Trigonal Na2BaO2 from first principles

The starting structure is a guess, made by putting other elements into another crystal's structure, and relaxing or resizing it with learned potentials.

HSE06: hybrid DFT (VASP), gave the structure
r2SCAN: meta-GGA DFT (VASP), relaxed for itself

Computing times, on virtual CPUs of a shared AMD EPYC server
Method | k-points | One run
HSE06 (VASP) | 6×6×4 | not given
r2SCAN (VASP) | 7×7×4 | not given
rSCAN (Quantum ESPRESSO) | 7×7×4 | 4.1 min on 2 CPUs
B3PW91 (VASP) | 4×4×2 | not given
RPA@r2SCAN (VASP) | n/a | not given
One run is the wall time to compute the 5-atom cell from scratch, at fixed geometry with those k-points, plus any analysis of its bands, orbitals and charges, which differs between methods. Semilocal runs correct the energies, forces and stresses of HSE06 (VASP) for a coarse k-mesh, and a single run's time leaves them out. The RPA's time for a cell covers about twenty starts of its program, on the primitive cell and several k-meshes, which count as one run.

For the thermal conductivity, force constants were fitted to randomly displaced supercells, with k-meshes of their own, for the phonons' Boltzmann equation with three-phonon, four-phonon and isotope scattering. The crystal is perfect, ordered and at its 0 K volume, and conduction and scattering by electrons are left out. With r2SCAN or PBEsol, half of about 90 measured crystals came within a fifth and nine in ten within a factor of 2, not counting the softest and most anharmonic, for which no value is given. Heat that tunnels between modes is added, by Wigner's formula. Where no program gave Born charges under r2SCAN, PBEsol's were used, which in eleven tests changed a value by up to 4%. Where vibrations are sensitive to thermal motion, as here, PBEsol has typically come out a sixth too low.

{"space_group": "P-3m1 (No. 164)", "abc_angstrom": [3.911, 3.911, 6.354], "angles": [90, 90, 120], "sites": [["O", "2d", 0.6667, 0.3333, 0.2462], ["Na", "2d", 0.3333, 0.6667, 0.3782], ["Ba", "1a", 0, 0, 0]]}

At 0 K, PBEsol in the program Quantum ESPRESSO finds no imaginary vibration at the zone centre. The RPA's numerical error is about 5 meV per atom in a crystal with a clear gap and 15 in one without, or at times three times that, so it doesn't resolve smaller differences. In RPA@r2SCAN (VASP), at the HSE06 geometry, this crystal's formation energy from the elements is −1.973 eV/atom.

Band gap (eV): HSE06 gives 4.22, r2SCAN gives 3.42
Formation energy (eV/atom): HSE06 gives −1.778, r2SCAN gives −1.962
Volume per atom (Å³): HSE06 gives 16.83, r2SCAN gives 16.76
Mean lattice thermal conductivity at 300 K (W/(m K)): r2SCAN gives 3.21

In HSE06 the gap is indirect; the valence edge is mainly O p; the conduction edge is mainly Na s and O s.